Relaxed structures: P-3m1 Mg3Sb2(0001) on P63/mmc K3Bi(0001)

7 cells of Mg3Sb2(0001) on 4 of K3Bi(0001), with [41-50] along [11-20]; the film is strained by +1.6% and +1.6% in the plane and −0.9% along its normal. The learned potential PET-MAD placed the film on the substrate, for up to three pairs of terminations. DFT then relaxed up to 6 Å on each side of the interface, with the rest of the substrate held and the rest of the film rigid, and the same atoms of each slab alone.

The interface (20 Bi, 60 K, 84 Mg and 56 Sb atoms), relaxed in r2SCAN+rVV10:
220
Lattice="12.2572 0 0 -6.1286 10.615 0 0 0 67.2" pbc="T T F"
K 0.005 3.541 6.758
K 6.134 3.541 6.758
K -3.059 8.849 6.758
K 3.07 8.849 6.758
Bi 3.071 1.774 8.525
Bi 9.199 1.774 8.525
Bi 0.007 7.082 8.525
Bi 6.135 7.082 8.525
K 0.007 0.003 8.598
K 6.135 0.003 8.598
K -3.057 5.31 8.598
K 3.071 5.31 8.598
K -0.004 3.537 10.405
K 6.125 3.537 10.405
K -3.068 8.845 10.405
K 3.061 8.845 10.405
K 3.064 1.769 12.209
K 9.193 1.769 12.209
K 0 7.077 12.209
K 6.129 7.077 12.209
K 0 0 14.024
K 6.129 0 14.024
Bi 0 3.538 14.024
Bi 6.129 3.538 14.024
K -3.064 5.308 14.024
K 3.064 5.308 14.024
Bi -3.064 8.846 14.024
Bi 3.064 8.846 14.024
K 3.064 1.769 15.839
K 9.193 1.769 15.839
K 0 7.077 15.839
K 6.129 7.077 15.839
K 0 3.538 17.637
K 6.129 3.538 17.637
K -3.064 8.846 17.637
K 3.064 8.846 17.637
K 0 0 19.452
K 6.129 0 19.452
Bi 3.064 1.769 19.452
Bi 9.193 1.769 19.452
K -3.064 5.308 19.452
K 3.064 5.308 19.452
Bi 0 7.077 19.452
Bi 6.129 7.077 19.452
K 0 3.538 21.267
K 6.129 3.538 21.267
K -3.064 8.846 21.267
K 3.064 8.846 21.267
K 3.064 1.769 23.066
K 9.193 1.769 23.066
K 0 7.077 23.066
K 6.129 7.077 23.066
K 0 0 24.881
K 6.129 0 24.881
Bi 0 3.538 24.881
Bi 6.129 3.538 24.881
K -3.064 5.308 24.881
K 3.064 5.308 24.881
Bi -3.064 8.846 24.881
Bi 3.064 8.846 24.881
K 3.064 1.769 26.695
K 9.193 1.769 26.695
K 0 7.077 26.695
K 6.129 7.077 26.695
K -2.958 8.675 28.485
K -0.021 3.738 28.632
K 2.96 8.645 28.734
K 6.107 3.644 28.755
K 0.032 0.028 29.481
Bi 9.323 1.8 30.047
Bi 3.03 1.695 30.114
Bi -0.078 7.074 30.256
Bi 6.035 7.12 30.333
K 0.045 10.598 30.4
K 9.081 5.282 30.985
K 2.962 5.25 31.447
K -3.265 8.712 32.033
K 4.187 9.903 32.424
K -0.597 3.29 32.52
K 7.273 2.333 32.739
Mg 3.197 1.61 32.847
Mg 0.179 7.706 33.008
Mg 5.799 6.833 33.198
Sb -0.817 10.539 34.2
Sb -1.821 6.176 34.526
Sb 2.858 7.477 34.537
Sb 6.971 8.915 34.815
Sb 1.952 3.212 34.867
Sb 6.202 4.588 35.001
Sb 9.822 1.444 35.151
Mg 8.927 4.077 35.414
Mg 1.684 9.898 35.426
Mg 0.764 5.793 35.54
Mg 0.495 0.899 35.581
Mg 4.513 2.301 35.636
Mg -2.456 8.759 35.645
Mg 3.796 5.378 36.389
Mg 4.603 9.137 36.516
Mg 7.579 6.73 36.556
Mg -0.728 3.229 37.125
Mg 7.392 1.88 37.168
Sb 4.662 2.333 38.439
Sb 8.949 3.912 38.437
Sb 1.068 5.32 38.38
Sb 5.373 6.904 38.443
Sb -2.501 8.353 38.448
Sb 1.952 9.913 38.373
Sb 0.167 0.82 38.465
Mg 9.809 1.33 39.368
Mg 1.93 2.846 39.368
Mg 6.307 4.362 39.368
Mg -1.572 5.879 39.368
Mg 2.805 7.395 39.368
Mg -5.074 8.912 39.368
Mg -0.697 10.428 39.368
Mg 0.18 0.822 41.3
Mg 4.557 2.338 41.3
Mg 8.935 3.854 41.3
Mg 1.055 5.371 41.3
Mg 5.433 6.887 41.3
Mg -2.447 8.404 41.3
Mg 1.931 9.92 41.3
Sb 9.809 1.328 42.279
Sb 1.929 2.845 42.279
Sb 6.307 4.361 42.279
Sb -1.573 5.878 42.279
Sb 2.805 7.394 42.279
Sb -5.075 8.911 42.279
Sb -0.697 10.427 42.279
Mg 2.806 0.319 43.906
Mg 7.184 1.835 43.906
Mg -0.696 3.352 43.906
Mg 3.682 4.868 43.906
Mg 8.059 6.385 43.906
Mg 0.18 7.901 43.906
Mg 4.557 9.418 43.906
Sb 0.179 0.824 45.53
Sb 4.556 2.34 45.53
Sb 8.934 3.857 45.53
Sb 1.054 5.373 45.53
Sb 5.432 6.89 45.53
Sb -2.448 8.406 45.53
Sb 1.93 9.923 45.53
Mg 9.809 1.33 46.508
Mg 1.93 2.846 46.508
Mg 6.307 4.362 46.508
Mg -1.572 5.879 46.508
Mg 2.805 7.395 46.508
Mg -5.074 8.912 46.508
Mg -0.697 10.428 46.508
Mg 0.18 0.822 48.44
Mg 4.557 2.338 48.44
Mg 8.935 3.854 48.44
Mg 1.055 5.371 48.44
Mg 5.433 6.887 48.44
Mg -2.447 8.404 48.44
Mg 1.931 9.92 48.44
Sb 9.809 1.328 49.419
Sb 1.929 2.845 49.419
Sb 6.307 4.361 49.419
Sb -1.573 5.878 49.419
Sb 2.805 7.394 49.419
Sb -5.075 8.911 49.419
Sb -0.697 10.427 49.419
Mg 2.806 0.319 51.046
Mg 7.184 1.835 51.046
Mg -0.696 3.352 51.046
Mg 3.682 4.868 51.046
Mg 8.059 6.385 51.046
Mg 0.18 7.901 51.046
Mg 4.557 9.418 51.046
Sb 0.179 0.824 52.67
Sb 4.556 2.34 52.67
Sb 8.934 3.857 52.67
Sb 1.054 5.373 52.67
Sb 5.432 6.89 52.67
Sb -2.448 8.406 52.67
Sb 1.93 9.923 52.67
Mg 9.809 1.33 53.648
Mg 1.93 2.846 53.648
Mg 6.307 4.362 53.648
Mg -1.572 5.879 53.648
Mg 2.805 7.395 53.648
Mg -5.074 8.912 53.648
Mg -0.697 10.428 53.648
Mg 0.18 0.822 55.58
Mg 4.557 2.338 55.58
Mg 8.935 3.854 55.58
Mg 1.055 5.371 55.58
Mg 5.433 6.887 55.58
Mg -2.447 8.404 55.58
Mg 1.931 9.92 55.58
Sb 9.81 1.329 56.557
Sb 1.93 2.845 56.557
Sb 6.308 4.361 56.557
Sb -1.571 5.878 56.557
Sb 2.806 7.394 56.557
Sb -5.074 8.911 56.557
Sb -0.696 10.427 56.557
Mg 2.81 0.33 58.122
Mg 7.187 1.847 58.122
Mg -0.693 3.363 58.122
Mg 3.685 4.88 58.122
Mg 8.063 6.396 58.122
Mg 0.183 7.913 58.122
Mg 4.561 9.429 58.122
Sb 0.175 0.827 59.853
Sb 4.553 2.343 59.853
Sb 8.93 3.86 59.853
Sb 1.051 5.376 59.853
Sb 5.428 6.892 59.853
Sb -2.451 8.409 59.853
Sb 1.926 9.925 59.853
Mg 9.805 1.332 60.493
Mg 1.925 2.848 60.493
Mg 6.303 4.365 60.493
Mg -1.577 5.881 60.493
Mg 2.801 7.398 60.493
Mg -5.079 8.914 60.493
Mg -0.701 10.431 60.493

The strained slab of P-3m1 Mg3Sb2(0001) alone (84 Mg and 56 Sb atoms), relaxed in r2SCAN+rVV10:
140
Lattice="12.2572 0 0 -6.1286 10.615 0 0 0 40.32" pbc="T T F"
Mg 0.179 0.824 7.111
Mg 4.557 2.342 7.102
Mg 8.932 3.858 7.106
Mg 1.055 5.372 7.095
Mg 5.429 6.891 7.093
Mg -2.448 8.406 7.109
Mg 1.929 9.923 7.104
Sb 9.807 1.33 7.713
Sb 1.93 2.847 7.713
Sb 6.304 4.366 7.713
Sb -1.571 5.878 7.712
Sb 2.804 7.395 7.713
Sb -5.077 8.909 7.712
Sb -0.698 10.431 7.712
Mg 2.815 0.312 9.465
Mg 7.19 1.82 9.465
Mg -0.692 3.347 9.462
Mg 3.687 4.859 9.462
Mg 8.055 6.377 9.462
Mg 0.185 7.886 9.463
Mg 4.564 9.406 9.466
Sb 0.18 0.813 11.078
Sb 4.557 2.33 11.079
Sb 8.934 3.846 11.078
Sb 1.055 5.362 11.08
Sb 5.431 6.879 11.08
Sb -2.447 8.395 11.078
Sb 1.931 9.911 11.079
Mg 9.809 1.319 12.052
Mg 1.93 2.835 12.052
Mg 6.307 4.351 12.052
Mg -1.572 5.868 12.052
Mg 2.805 7.384 12.052
Mg -5.074 8.901 12.052
Mg -0.697 10.417 12.052
Mg 0.18 0.811 13.985
Mg 4.557 2.327 13.985
Mg 8.935 3.844 13.985
Mg 1.055 5.36 13.985
Mg 5.433 6.876 13.985
Mg -2.447 8.393 13.985
Mg 1.931 9.909 13.985
Sb 9.809 1.317 14.963
Sb 1.929 2.834 14.963
Sb 6.307 4.35 14.963
Sb -1.573 5.867 14.963
Sb 2.805 7.383 14.963
Sb -5.075 8.9 14.963
Sb -0.697 10.416 14.963
Mg 2.806 0.308 16.591
Mg 7.184 1.825 16.591
Mg -0.696 3.341 16.591
Mg 3.682 4.857 16.591
Mg 8.059 6.374 16.591
Mg 0.18 7.89 16.591
Mg 4.557 9.407 16.591
Sb 0.179 0.813 18.215
Sb 4.556 2.329 18.215
Sb 8.934 3.846 18.215
Sb 1.054 5.362 18.215
Sb 5.432 6.879 18.215
Sb -2.448 8.395 18.215
Sb 1.93 9.912 18.215
Mg 9.809 1.319 19.192
Mg 1.93 2.835 19.192
Mg 6.307 4.351 19.192
Mg -1.572 5.868 19.192
Mg 2.805 7.384 19.192
Mg -5.074 8.901 19.192
Mg -0.697 10.417 19.192
Mg 0.18 0.811 21.125
Mg 4.557 2.327 21.125
Mg 8.935 3.844 21.125
Mg 1.055 5.36 21.125
Mg 5.433 6.876 21.125
Mg -2.447 8.393 21.125
Mg 1.931 9.909 21.125
Sb 9.809 1.317 22.103
Sb 1.929 2.834 22.103
Sb 6.307 4.35 22.103
Sb -1.573 5.867 22.103
Sb 2.805 7.383 22.103
Sb -5.075 8.9 22.103
Sb -0.697 10.416 22.103
Mg 2.806 0.308 23.731
Mg 7.184 1.825 23.731
Mg -0.696 3.341 23.731
Mg 3.682 4.857 23.731
Mg 8.059 6.374 23.731
Mg 0.18 7.89 23.731
Mg 4.557 9.407 23.731
Sb 0.179 0.813 25.355
Sb 4.556 2.329 25.355
Sb 8.934 3.846 25.355
Sb 1.054 5.362 25.355
Sb 5.432 6.879 25.355
Sb -2.448 8.395 25.355
Sb 1.93 9.912 25.355
Mg 9.809 1.319 26.332
Mg 1.93 2.835 26.332
Mg 6.307 4.351 26.332
Mg -1.572 5.868 26.332
Mg 2.805 7.384 26.332
Mg -5.074 8.901 26.332
Mg -0.697 10.417 26.332
Mg 0.18 0.811 28.265
Mg 4.557 2.327 28.265
Mg 8.935 3.844 28.265
Mg 1.055 5.36 28.265
Mg 5.433 6.876 28.265
Mg -2.447 8.393 28.265
Mg 1.931 9.909 28.265
Sb 9.81 1.318 29.241
Sb 1.93 2.834 29.241
Sb 6.308 4.35 29.241
Sb -1.572 5.867 29.241
Sb 2.806 7.383 29.241
Sb -5.074 8.9 29.241
Sb -0.696 10.416 29.241
Mg 2.809 0.319 30.807
Mg 7.187 1.836 30.807
Mg -0.693 3.352 30.807
Mg 3.685 4.869 30.807
Mg 8.063 6.385 30.807
Mg 0.183 7.902 30.807
Mg 4.561 9.418 30.807
Sb 0.175 0.816 32.537
Sb 4.553 2.332 32.537
Sb 8.93 3.849 32.537
Sb 1.051 5.365 32.537
Sb 5.428 6.881 32.537
Sb -2.451 8.398 32.537
Sb 1.926 9.914 32.537
Mg 9.805 1.321 33.178
Mg 1.925 2.837 33.178
Mg 6.303 4.354 33.178
Mg -1.577 5.87 33.178
Mg 2.801 7.387 33.178
Mg -5.079 8.903 33.178
Mg -0.701 10.419 33.178
